Relaxed structures from a DFT study of an O vacancy holding one H in amorphous In-Ga oxide (In:Ga = 3:1)

They can include metastable forms and reference structures, such as a clean host or a free molecule. Learned potentials proposed many of the starting structures, and made any amorphous part.

A periodic cell (Ga18HIn54O107, charge +1), relaxed in HSE06:
180
Lattice="13.2113 0 0 0 13.2113 0 0 0 13.2113" pbc="T T T"
In 10.963 6.926 0.016
O 12.19 11.463 0.116
In 6.279 7.609 0.196
O 1.543 12.12 0.199
In 5.363 11.101 0.286
O 11.528 1.121 0.417
O 0.905 1.547 0.587
O 9.611 3.694 0.64
In 8.57 9.928 0.578
In 7.782 0.266 0.737
O 12.224 8.727 0.675
O 2.846 3.761 0.831
In 4.73 2.546 0.943
O 7.673 6.041 0.965
O 12.235 5.533 1.11
O 1.68 6.927 1.126
In 0.618 10.52 1.203
In 2.517 0.36 1.299
In 3.299 8.368 1.275
In 10.79 12.39 1.314
O 5.807 4.127 1.521
O 7.55 8.472 1.754
O 4.841 9.857 1.817
O 6.526 1.549 1.922
Ga 12.805 1.691 1.869
O 5.002 7.148 1.901
O 7.224 11.488 1.948
O 10.199 7.128 1.982
Ga 0.296 6.349 2.158
O 9.848 10.545 2.179
O 9.22 0.14 2.287
In 10.768 4.598 2.283
Ga 2.208 3.961 2.503
Ga 8.486 6.639 2.522
O 2.231 9.927 2.499
H 6.437 11.559 2.505
O 3.719 1.614 2.608
Ga 5.104 5.46 2.612
In 11.224 8.988 2.631
O 12.156 0.151 2.802
O 11.647 2.785 2.796
In 7.265 3.338 3.035
O 12.789 10.425 3.038
O 1.089 2.577 3.128
O 8.927 4.787 3.189
O 12.876 7.685 3.241
In 3.672 11.33 3.191
In 6.2 8.918 3.272
O 1.814 12.861 3.29
O 3.523 4.924 3.402
O 0.956 5.146 3.426
Ga 8.588 11.746 3.397
In 5.375 0.527 3.572
O 6.4 5.089 3.843
In 10.55 1.09 3.975
In 1.121 9.046 4.132
O 8.782 2.296 4.238
O 8.233 7.317 4.208
O 2.937 8.001 4.181
In 0.036 12.125 4.2
In 2.408 1.426 4.426
O 11.419 5.056 4.401
O 7.941 10.087 4.414
O 7.131 12.722 4.385
O 9.914 12.317 4.518
In 12.935 3.498 4.63
O 5.021 10.389 4.57
O 6.055 2.229 4.723
O 10.774 8.672 4.685
In 2.417 6.074 4.806
O 5.707 7.719 4.854
In 11.942 6.969 5.073
Ga 9.002 8.703 5.142
O 3.928 0.268 5.232
In 9.694 3.948 5.342
O 1.194 10.752 5.335
O 11.273 2.469 5.521
In 6.93 6.199 5.51
O 3.115 3.263 5.628
O 0.725 7.381 5.628
In 4.228 8.741 5.748
O 12.12 12.916 5.732
In 7.682 1.192 5.752
O 0.887 1.975 5.778
Ga 4.93 3.085 5.937
In 6.702 11.1 5.864
O 0.546 4.525 6.503
O 5.845 4.56 6.523
O 8.774 5.505 6.465
In 10.302 12.007 6.484
O 3.289 6.601 6.648
O 8.898 8.35 6.948
O 6.345 12.964 6.94
O 8.489 2.861 6.958
O 11.419 6.429 7.021
O 9.17 0.443 7.053
In 12.683 1.154 7.087
Ga 1.858 3.26 7.087
O 5.741 9.762 7.242
In 4.311 0.137 7.304
O 3.058 9.297 7.324
O 8.426 11.062 7.256
In 1.447 10.927 7.361
O 4.85 2.087 7.496
In 1.663 7.776 7.467
O 6.409 6.785 7.603
Ga 9.762 6.91 7.727
Ga 12.742 5.389 7.779
In 4.633 5.622 7.925
O 3.285 11.739 7.928
In 7.661 4.482 8.044
O 11.187 11.045 8.02
O 0.365 9.297 8.124
O 0.523 12.704 8.19
Ga 9.558 1.838 8.298
Ga 6.569 8.436 8.267
O 1.002 2.158 8.426
O 2.98 4.187 8.404
O 11.38 1.799 8.539
In 7.498 12.538 8.592
Ga 4.239 10.303 8.726
O 0.656 6.503 8.777
In 9.577 9.944 8.794
O 11.915 4.495 9.097
O 5.946 4.3 9.22
O 8.956 5.957 9.151
O 10.555 8.032 9.227
In 4.386 2.727 9.434
Ga 1.561 0.508 9.522
O 8.852 3.293 9.486
O 7.897 8.819 9.53
O 8.685 0.719 9.642
O 3.384 0.806 9.59
In 12.633 8.144 9.639
O 5.533 11.692 9.555
O 5.313 8.885 9.653
In 12.427 11.566 9.659
O 4.215 6.389 9.882
In 12.772 2.803 10.046
O 3 9.62 10.035
O 8.243 11.376 10.124
In 2.278 5.317 10.166
In 10.256 4.624 10.276
O 5.857 1.518 10.376
O 10.642 10.676 10.574
O 1.072 12.217 10.634
In 6.61 10.244 10.659
In 8.757 7.396 10.8
Ga 3.795 8.057 10.775
In 7.688 2.2 10.866
O 13.179 9.768 10.9
O 11.649 13.156 10.884
O 0.903 1.502 11.045
O 0.94 4.137 11.135
In 5.619 5.159 11.085
O 2.098 7.18 11.051
In 9.666 12.585 11.129
In 4.721 -0.001 11.181
O 3.846 3.904 11.175
O 11.155 3.119 11.4
In 2.1 10.706 11.539
O 6.869 6.751 11.582
O 12.249 7.224 11.575
O 7.137 3.898 11.994
O 9.624 5.77 11.955
O 4.002 11.461 12.021
In 11.498 9.776 12.18
In 13.181 0.057 12.338
In 2.111 2.859 12.291
O 8.872 1.306 12.384
In 0.816 7.601 12.55
O 9.649 8.58 12.461
O 4.375 8.082 12.568
O 6.781 9.737 12.636
O 6.237 12.815 12.742
O 3.67 1.311 12.844
Ga 10.389 2.328 12.839
Ga 8.326 4.802 13.041
O 1.81 9.353 13.104
O 9.197 11.861 13.074

A periodic cell (Ga18HIn54O107, charge +1), relaxed in r2SCAN:
180
Lattice="13.2113 0 0 0 13.2113 0 0 0 13.2113" pbc="T T T"
H 5.465 0.589 0.091
O 1.833 12.136 0.149
In 4.721 3.099 0.214
In 6.315 7.641 0.197
O 12.409 11.51 0.178
O 11.578 1.106 0.411
O 12.169 8.738 0.534
O 0.955 1.476 0.58
O 9.563 3.62 0.638
In 5.584 11.249 0.574
O 2.739 3.796 0.726
In 8.573 9.964 0.664
In 7.901 0.421 0.905
O 7.682 6.062 0.93
O 12.265 5.471 1.092
O 1.66 6.968 1.091
In 0.783 10.602 1.228
In 2.712 0.44 1.278
In 3.319 8.342 1.274
O 5.82 4.208 1.441
In 10.912 12.316 1.397
O 7.411 11.611 1.699
O 7.598 8.454 1.841
Ga 12.82 1.679 1.873
O 5.059 7.212 1.924
O 4.825 9.895 1.908
O 6.613 1.645 1.985
O 10.228 7.078 1.955
Ga 0.393 6.193 2.15
O 9.908 10.51 2.245
O 9.373 0.179 2.314
In 10.761 4.592 2.261
Ga 2.431 3.644 2.529
Ga 8.492 6.689 2.499
O 2.281 9.86 2.547
Ga 5.127 5.503 2.58
In 11.288 8.921 2.56
O 3.572 1.887 2.705
O 12.231 0.121 2.817
O 11.616 2.753 2.8
In 7.281 3.382 3.024
O 12.832 10.353 2.983
O 1.021 2.455 3.11
O 8.901 4.815 3.158
O 12.907 7.582 3.189
O 1.843 12.692 3.186
O 3.544 4.93 3.251
In 6.19 8.973 3.305
In 3.662 11.331 3.279
In 5.392 0.634 3.448
Ga 8.517 11.748 3.354
O 1.007 5.013 3.46
O 6.353 5.079 3.871
In 10.611 1.053 4.063
In 1.153 8.913 4.114
O 8.304 7.283 4.241
O 2.967 7.849 4.206
In 0.011 12.013 4.186
O 8.824 2.315 4.252
In 2.322 1.214 4.352
O 11.392 5.045 4.388
O 7.906 10.106 4.441
O 7.108 12.749 4.369
O 9.906 12.229 4.482
In 12.992 3.536 4.588
O 10.814 8.694 4.646
O 4.975 10.413 4.651
O 5.996 2.264 4.759
In 2.49 5.868 4.875
O 5.766 7.76 4.904
In 11.935 6.959 5.038
O 3.937 0.113 5.072
Ga 9.039 8.729 5.088
In 9.727 3.952 5.346
O 1.183 10.672 5.32
In 6.951 6.211 5.525
O 11.395 2.501 5.571
O 3.094 3.813 5.649
O 0.712 7.335 5.641
O 12.133 12.992 5.644
In 7.679 1.215 5.731
O 1.112 1.962 5.831
In 4.2 8.683 5.776
Ga 4.856 3.227 5.866
In 6.678 11.157 5.898
O 0.535 4.469 6.528
O 8.787 5.525 6.481
In 10.32 12.024 6.461
O 5.876 4.577 6.577
O 3.316 6.68 6.724
O 9.38 0.588 6.812
O 8.969 8.399 6.929
In 12.714 1.214 7.036
O 8.471 2.893 6.965
O 11.406 6.428 6.999
O 6.347 13.085 6.984
Ga 1.944 3.276 7.124
In 4.266 0.127 7.167
O 4.348 2.163 7.35
O 3.007 9.348 7.33
O 5.698 9.78 7.261
In 1.347 10.924 7.356
O 8.36 11.201 7.411
In 1.617 7.789 7.466
Ga 12.702 5.354 7.74
O 6.423 6.816 7.674
Ga 9.733 6.852 7.694
O 11.291 10.897 7.819
O 3.16 11.824 7.899
In 4.62 5.65 7.974
In 7.651 4.491 8.073
Ga 9.589 1.845 8.223
O 0.342 9.277 8.217
O 0.428 12.702 8.191
Ga 6.523 8.484 8.338
O 1.017 2.146 8.433
O 11.402 1.774 8.538
O 2.962 4.221 8.54
In 9.615 9.828 8.559
Ga 4.141 10.319 8.656
O 0.62 6.462 8.752
In 7.313 12.542 8.779
O 11.861 4.482 9.064
O 5.906 4.272 9.233
O 8.892 5.967 9.154
O 10.505 7.958 9.235
In 4.361 2.726 9.438
O 5.367 11.659 9.411
Ga 1.53 0.462 9.501
O 8.758 0.7 9.508
O 8.858 3.294 9.503
O 7.848 9.023 9.559
In 12.37 11.479 9.61
O 3.343 0.843 9.682
In 12.584 8.082 9.715
O 5.23 8.848 9.684
In 12.725 2.771 9.986
O 4.114 6.356 9.962
O 5.953 1.391 10.107
In 2.082 5.472 10.116
O 2.976 9.71 10.067
In 10.25 4.657 10.305
O 10.349 10.725 10.337
O 1.123 12.151 10.62
In 7.718 2.144 10.831
In 8.774 7.489 10.762
Ga 3.721 8.084 10.797
In 6.378 10.25 10.798
O 7.636 11.887 10.754
O 12.878 9.775 10.933
O 11.657 13.03 10.892
O 0.838 1.463 11.026
O 1.96 7.34 11.002
In 4.758 13.141 10.994
O 0.934 4.112 11.062
In 5.653 5.246 11.057
In 9.606 12.597 11.085
O 11.148 3.096 11.395
O 4.124 3.758 11.429
O 6.887 6.82 11.532
O 12.287 6.96 11.514
In 2.352 10.853 11.65
O 7.074 3.812 12.037
O 9.569 5.758 11.958
O 4.44 11.342 12.014
In 11.231 10.046 12.198
In 1.927 2.806 12.294
In 0.005 13.21 12.325
O 8.905 1.207 12.374
O 9.615 8.571 12.448
In 0.696 7.755 12.583
O 4.362 8 12.563
O 3.803 1.303 12.809
Ga 10.422 2.293 12.844
O 6.76 9.73 12.767
O 6.157 0.024 12.906
Ga 8.31 4.769 13.042
O 9.703 11.555 12.964
O 1.883 9.409 13.086
In 10.979 6.922 13.173

A periodic cell (Ga18HIn54O107, charge +1), relaxed in HSE06:
180
Lattice="13.2113 0 0 0 13.2113 0 0 0 13.2113" pbc="T T T"
H 5.387 0.605 0.078
In 4.627 3.163 0.213
In 6.319 7.646 0.189
O 12.415 11.507 0.191
O 1.849 12.13 0.188
O 11.567 1.095 0.409
O 12.168 8.747 0.529
In 5.611 11.241 0.546
O 0.931 1.452 0.603
O 9.596 3.64 0.611
O 2.654 3.818 0.743
In 8.584 9.956 0.663
In 7.861 0.446 0.926
O 7.683 6.062 0.916
O 12.262 5.494 1.113
O 1.661 6.991 1.1
In 3.329 8.353 1.248
In 0.793 10.603 1.234
In 2.7 0.448 1.304
O 5.787 4.195 1.431
In 10.901 12.31 1.381
O 7.42 11.618 1.675
O 7.582 8.462 1.822
Ga 12.801 1.658 1.888
O 10.22 7.106 1.929
O 5.043 7.198 1.898
O 4.848 9.891 1.876
O 6.628 1.648 2.058
Ga 0.402 6.203 2.16
O 9.914 10.512 2.244
O 9.364 0.171 2.291
In 10.768 4.583 2.252
Ga 8.499 6.682 2.483
O 2.3 9.854 2.544
Ga 2.404 3.646 2.557
Ga 5.114 5.498 2.571
In 11.301 8.923 2.552
O 3.529 1.899 2.727
O 12.203 0.107 2.827
O 11.592 2.744 2.781
In 7.276 3.393 3.036
O 12.849 10.349 2.981
O 0.988 2.459 3.136
O 8.909 4.812 3.127
O 12.919 7.589 3.198
In 3.694 11.332 3.223
O 1.826 12.693 3.223
O 3.54 4.925 3.268
In 6.191 8.97 3.294
Ga 8.519 11.758 3.348
In 5.373 0.647 3.477
O 1.009 5.018 3.475
O 6.359 5.087 3.847
In 10.588 1.071 4.018
In 1.161 8.917 4.118
O 8.277 7.287 4.217
O 2.954 7.855 4.249
In 0.005 12.002 4.193
O 8.815 2.326 4.256
In 2.3 1.208 4.365
O 11.392 5.033 4.388
O 7.916 10.107 4.431
O 7.103 12.745 4.369
O 9.887 12.276 4.492
In 12.982 3.532 4.607
O 10.807 8.657 4.62
O 4.975 10.413 4.626
O 5.996 2.258 4.795
In 2.503 5.869 4.884
O 5.753 7.762 4.883
In 11.942 6.947 5.035
O 3.932 0.172 5.101
Ga 9.038 8.714 5.069
In 9.734 3.939 5.349
O 1.138 10.646 5.344
O 11.384 2.475 5.538
In 6.934 6.212 5.508
O 0.705 7.32 5.644
In 7.683 1.208 5.725
O 3.097 3.804 5.687
O 12.158 12.958 5.677
O 1.107 1.959 5.848
In 4.208 8.7 5.77
Ga 4.852 3.206 5.909
In 6.684 11.15 5.88
O 8.773 5.514 6.457
In 10.326 12.04 6.456
O 0.511 4.446 6.554
O 5.871 4.583 6.569
O 3.307 6.665 6.732
O 9.324 0.551 6.861
O 8.993 8.387 6.908
In 12.734 1.188 7.046
O 8.495 2.888 6.953
O 11.398 6.4 6.986
O 6.355 13.06 6.983
Ga 1.932 3.278 7.145
In 4.286 0.121 7.165
O 5.708 9.782 7.236
O 3.022 9.338 7.335
O 4.382 2.144 7.399
In 1.621 7.785 7.45
In 1.359 10.917 7.364
O 8.367 11.172 7.397
O 6.41 6.829 7.643
Ga 9.731 6.839 7.678
Ga 12.703 5.364 7.76
O 11.278 10.911 7.819
O 3.174 11.824 7.892
In 7.654 4.477 8.047
In 4.624 5.652 7.97
Ga 9.588 1.835 8.229
O 0.364 9.267 8.213
O 0.443 12.681 8.228
Ga 6.522 8.488 8.316
O 1.019 2.128 8.449
O 11.408 1.783 8.511
In 9.629 9.812 8.542
O 2.968 4.213 8.559
Ga 4.145 10.32 8.661
In 7.361 12.516 8.745
O 0.632 6.472 8.757
O 11.87 4.497 9.094
O 8.895 5.954 9.136
O 5.915 4.281 9.208
O 10.514 7.948 9.22
O 5.392 11.652 9.395
Ga 1.532 0.46 9.54
O 8.754 0.695 9.526
In 4.362 2.734 9.471
O 8.855 3.279 9.482
O 7.858 9.005 9.534
In 12.348 11.487 9.606
O 3.339 0.854 9.743
In 12.586 8.091 9.706
O 5.243 8.864 9.667
In 12.723 2.776 9.977
O 4.137 6.364 9.952
In 2.107 5.469 10.128
O 3 9.721 10.093
O 5.946 1.43 10.16
In 10.231 4.635 10.291
O 10.318 10.721 10.323
In 8.791 7.488 10.748
O 7.621 11.896 10.739
O 1.129 12.158 10.666
In 7.731 2.147 10.836
Ga 3.735 8.084 10.796
In 6.414 10.234 10.772
O 12.841 9.796 10.892
O 11.637 12.997 10.906
O 0.788 1.46 11.044
O 0.968 4.09 11.049
In 5.706 5.253 11.027
O 1.994 7.316 11.028
In 4.804 13.118 10.953
In 9.59 12.576 11.092
O 11.127 3.07 11.371
O 4.174 3.815 11.435
O 6.905 6.837 11.528
O 12.316 7.001 11.522
In 2.379 10.874 11.669
O 9.608 5.777 11.933
O 7.156 3.857 11.979
O 4.447 11.374 12.014
In 11.232 10.046 12.185
In 1.853 2.782 12.339
In 13.2 13.187 12.329
O 8.884 1.199 12.394
O 9.626 8.572 12.432
In 0.718 7.754 12.586
O 4.381 8.034 12.558
O 6.783 9.737 12.741
Ga 10.416 2.28 12.836
O 6.111 0.049 12.944
O 3.754 1.358 12.862
Ga 8.349 4.795 13.023
O 9.723 11.521 12.953
O 1.875 9.421 13.077
In 10.996 6.942 13.166

A periodic cell (Ga18HIn54O107, charge +1), relaxed in r2SCAN:
180
Lattice="13.2113 0 0 0 13.2113 0 0 0 13.2113" pbc="T T T"
In 5.147 2.701 0.028
In 6.369 7.594 0.139
O 1.846 12.083 0.198
O 12.433 11.519 0.267
O 11.658 1.142 0.421
O 1.049 1.455 0.617
O 3.117 3.637 0.56
O 9.548 3.592 0.643
O 12.167 8.773 0.577
In 8.455 10.013 0.63
In 7.809 0.437 0.733
O 7.698 6.064 0.916
O 1.537 6.892 1.011
In 3.333 7.936 1.018
In 5.178 11.576 1.021
O 12.195 5.467 1.151
In 2.798 0.372 1.27
In 0.826 10.579 1.293
In 10.879 12.404 1.348
O 5.899 4.042 1.393
O 7.266 11.674 1.571
O 5.072 7.053 1.813
O 4.615 9.667 1.833
Ga 12.895 1.722 1.867
O 7.539 8.472 1.88
O 6.646 1.573 2.038
O 10.192 7.156 1.971
O 9.278 0.181 2.236
Ga 0.309 6.221 2.196
O 9.811 10.577 2.238
Ga 2.677 3.468 2.287
In 10.701 4.563 2.288
H 3.707 9.899 2.309
Ga 5.143 5.342 2.452
Ga 8.469 6.729 2.491
In 11.221 9.002 2.57
O 3.68 1.806 2.71
O 12.205 0.182 2.824
O 11.683 2.779 2.825
O 2.37 10.145 2.75
O 1.134 2.669 3.036
In 7.306 3.347 2.999
O 3.438 4.955 3.026
O 8.834 4.843 3.14
O 12.86 10.386 3.068
O 12.849 7.679 3.152
In 6.119 8.961 3.309
Ga 8.516 11.811 3.298
O 1.805 12.911 3.312
In 5.451 0.61 3.47
O 0.802 5.299 3.727
O 6.21 4.945 3.893
In 10.612 1.099 4.066
In 1.113 8.953 4.101
O 8.226 7.271 4.249
O 2.882 7.838 4.216
In 3.164 11.494 4.239
In 13.189 12.118 4.189
O 8.839 2.333 4.271
In 2.392 1.465 4.404
O 11.294 5.066 4.395
O 7.836 10.105 4.433
O 7.096 12.722 4.359
O 9.877 12.296 4.479
In 12.983 3.618 4.584
O 10.726 8.719 4.632
O 4.909 10.401 4.663
O 6.024 2.209 4.789
In 2.56 5.801 4.769
O 5.655 7.677 4.825
In 11.891 6.988 4.998
O 3.931 0.109 5.101
Ga 8.962 8.725 5.09
O 1.394 10.859 5.322
In 9.72 3.957 5.412
O 3.086 3.699 5.483
In 6.893 6.162 5.485
O 11.409 2.533 5.587
O 0.458 7.781 5.732
O 12.125 12.986 5.695
In 7.704 1.202 5.759
O 1.033 2.023 5.808
Ga 4.88 3.234 5.808
In 4.176 8.597 5.82
In 6.67 11.149 5.923
O 0.553 4.534 6.541
O 8.717 5.52 6.488
In 10.292 12.022 6.466
O 5.839 4.576 6.572
O 3.212 6.613 6.663
O 9.414 0.614 6.819
O 8.92 8.396 6.935
O 8.479 2.89 6.999
O 11.344 6.369 6.955
O 6.348 13.07 6.977
In 12.694 1.231 7.067
Ga 1.924 3.292 7.112
O 4.262 2.194 7.261
O 5.692 9.758 7.261
In 4.316 0.169 7.381
O 3.005 9.249 7.4
In 1.385 10.924 7.42
O 8.345 11.219 7.428
In 1.533 7.8 7.464
O 6.349 6.861 7.612
Ga 12.647 5.344 7.737
Ga 9.696 6.842 7.679
O 3.288 11.699 7.688
O 11.278 10.902 7.822
In 4.59 5.67 7.946
In 7.651 4.464 8.112
O 0.477 12.689 8.217
Ga 9.587 1.833 8.282
O 1.016 2.147 8.421
Ga 6.55 8.488 8.362
O 0.357 9.382 8.373
O 2.94 4.234 8.476
O 11.407 1.788 8.584
In 9.601 9.833 8.563
O 0.549 6.492 8.744
Ga 4.203 10.297 8.665
In 7.27 12.572 8.832
O 11.871 4.487 9.102
O 5.883 4.318 9.191
O 8.894 5.941 9.151
O 10.491 7.944 9.204
In 4.399 2.727 9.333
Ga 1.553 0.435 9.525
O 8.811 0.634 9.522
O 3.396 0.77 9.532
O 5.345 11.66 9.465
O 8.815 3.23 9.572
O 7.858 9.031 9.579
In 12.447 11.372 9.635
O 6.024 1.295 9.727
In 12.526 8.058 9.75
O 5.248 8.842 9.697
O 4.057 6.322 9.921
In 12.776 2.784 10.015
In 2.027 5.498 10.08
O 3.048 9.767 10.14
In 10.224 4.607 10.319
O 10.41 10.669 10.343
Ga 3.713 8.057 10.721
O 1.21 12.094 10.652
In 8.775 7.483 10.768
O 7.636 11.905 10.818
In 7.645 2.002 10.905
In 6.319 10.303 10.917
O 11.743 12.927 10.919
O 0.874 1.426 11.017
O 1.924 7.378 10.97
In 4.874 0.082 11.092
O 1.048 4.053 11.059
In 5.612 5.212 11.058
O 12.908 9.668 11.075
In 9.666 12.568 11.057
O 4.255 3.554 11.326
O 11.226 3.132 11.425
O 6.91 6.739 11.481
O 12.254 6.923 11.542
In 2.52 10.904 11.748
O 7.075 3.809 12.012
O 9.573 5.742 11.963
In 2.156 2.718 12.192
O 4.622 11.468 12.166
O 9.079 1.152 12.337
In 11.213 10.054 12.259
O 4.391 7.739 12.432
In 0.067 13.186 12.354
O 6.349 1.035 12.478
In 0.626 7.896 12.517
O 9.605 8.56 12.468
O 3.658 1.157 12.637
Ga 10.476 2.303 12.842
O 6.717 9.598 12.78
O 9.713 11.529 12.949
Ga 8.303 4.755 13.026
In 10.953 6.92 13.205
O 2.002 9.379 13.192

A periodic cell (Ga18HIn54O107, charge +1), relaxed in HSE06:
180
Lattice="13.2113 0 0 0 13.2113 0 0 0 13.2113" pbc="T T T"
In 6.367 7.594 0.128
O 1.874 12.073 0.234
O 12.448 11.522 0.28
O 11.651 1.134 0.421
O 1.037 1.438 0.618
O 3.078 3.622 0.568
O 9.569 3.604 0.612
O 12.168 8.784 0.566
In 8.456 10.014 0.634
In 7.79 0.458 0.757
O 7.691 6.065 0.901
O 1.541 6.908 1.014
In 3.334 7.947 0.982
In 5.164 11.609 1.061
O 12.186 5.495 1.161
In 2.798 0.387 1.266
In 0.837 10.586 1.307
In 10.879 12.395 1.336
O 5.881 4.006 1.388
O 7.261 11.687 1.548
O 5.038 7.017 1.753
O 4.637 9.669 1.842
Ga 12.887 1.702 1.867
O 10.176 7.196 1.937
O 7.515 8.48 1.873
O 6.689 1.566 2.113
O 9.287 0.173 2.229
Ga 0.314 6.231 2.198
O 9.806 10.583 2.247
Ga 2.674 3.452 2.303
In 10.711 4.555 2.269
H 3.748 9.882 2.32
Ga 5.14 5.328 2.428
Ga 8.471 6.731 2.472
In 11.228 9.002 2.559
O 3.66 1.785 2.724
O 12.189 0.179 2.837
O 11.681 2.779 2.8
O 2.367 10.123 2.759
O 1.127 2.655 3.044
In 7.317 3.366 2.993
O 8.852 4.849 3.091
O 3.458 4.917 3.054
O 12.862 10.386 3.07
O 12.853 7.679 3.156
In 6.145 8.986 3.329
Ga 8.533 11.825 3.309
O 1.785 12.893 3.329
In 5.454 0.625 3.503
O 0.818 5.288 3.719
O 6.242 4.967 3.853
In 10.585 1.124 4.01
In 1.109 8.948 4.11
O 8.207 7.277 4.229
In 3.155 11.48 4.23
In 13.176 12.107 4.197
O 8.833 2.356 4.279
O 2.862 7.831 4.263
In 2.368 1.434 4.404
O 11.298 5.056 4.393
O 7.844 10.11 4.444
O 7.101 12.719 4.372
O 9.879 12.341 4.497
In 12.984 3.614 4.582
O 10.72 8.69 4.604
O 4.907 10.405 4.666
O 6.017 2.201 4.83
In 2.572 5.79 4.768
O 5.648 7.687 4.811
In 11.885 6.981 4.994
O 3.917 0.097 5.095
Ga 8.965 8.712 5.079
O 1.402 10.852 5.329
In 9.738 3.95 5.423
O 11.408 2.502 5.543
O 3.082 3.694 5.518
In 6.88 6.165 5.468
O 0.428 7.793 5.733
In 7.709 1.208 5.763
O 1.033 2.019 5.808
Ga 4.867 3.217 5.844
In 4.18 8.601 5.819
O 12.172 12.927 5.753
In 6.683 11.151 5.935
O 5.823 4.59 6.55
O 8.704 5.514 6.466
In 10.299 12.046 6.478
O 0.526 4.513 6.554
O 3.197 6.597 6.666
O 9.371 0.597 6.858
O 11.333 6.342 6.942
O 8.943 8.392 6.918
O 8.505 2.896 6.998
O 6.345 13.062 6.99
In 12.707 1.22 7.067
Ga 1.91 3.297 7.119
O 4.279 2.17 7.29
O 5.696 9.772 7.258
In 4.319 0.154 7.376
In 1.534 7.803 7.436
O 3.02 9.24 7.402
In 1.384 10.923 7.422
O 8.342 11.217 7.436
O 6.323 6.879 7.589
Ga 12.645 5.354 7.749
Ga 9.697 6.842 7.672
O 3.275 11.707 7.715
O 11.257 10.91 7.832
In 4.586 5.671 7.935
In 7.66 4.461 8.094
Ga 9.583 1.827 8.298
O 0.372 9.369 8.348
O 0.482 12.664 8.267
O 1.011 2.134 8.417
Ga 6.537 8.493 8.357
O 2.945 4.227 8.484
O 11.41 1.802 8.556
In 9.596 9.828 8.56
O 0.559 6.505 8.736
Ga 4.201 10.304 8.674
In 7.277 12.566 8.835
O 11.878 4.502 9.122
O 8.897 5.934 9.135
O 5.889 4.315 9.157
O 10.498 7.944 9.19
In 4.399 2.723 9.345
O 8.802 0.634 9.544
O 5.346 11.664 9.477
Ga 1.558 0.427 9.557
O 3.394 0.779 9.563
O 8.808 3.224 9.568
O 7.862 9.008 9.558
In 12.415 11.387 9.634
In 12.526 8.074 9.733
O 5.251 8.86 9.694
O 6.019 1.306 9.768
O 4.069 6.324 9.914
In 12.776 2.79 10.002
In 2.039 5.504 10.074
O 3.06 9.781 10.163
In 10.213 4.593 10.308
O 10.38 10.674 10.339
Ga 3.718 8.063 10.714
O 1.226 12.113 10.712
In 8.772 7.486 10.762
O 7.627 11.903 10.812
In 7.647 2.002 10.919
In 6.314 10.311 10.92
O 11.725 12.904 10.937
O 0.842 1.433 11.023
O 1.075 4.045 11.036
In 5.649 5.207 11.015
O 1.945 7.362 10.989
O 12.876 9.698 11.026
In 4.878 0.093 11.11
In 9.647 12.552 11.07
O 4.283 3.583 11.323
O 11.213 3.111 11.401
O 6.917 6.728 11.48
O 12.271 6.965 11.54
In 2.543 10.915 11.77
O 9.592 5.75 11.94
O 7.105 3.823 11.989
In 2.119 2.71 12.206
In 11.213 10.05 12.243
O 4.639 11.492 12.197
In 0.063 13.169 12.35
O 9.064 1.14 12.356
O 4.404 7.808 12.421
O 9.622 8.556 12.445
O 6.336 1.067 12.513
In 0.636 7.894 12.517
O 3.642 1.178 12.633
O 6.779 9.559 12.732
Ga 10.474 2.291 12.828
Ga 8.321 4.771 13.007
O 9.731 11.502 12.952
In 5.115 2.733 13.198
In 10.958 6.941 13.19
O 1.983 9.387 13.188
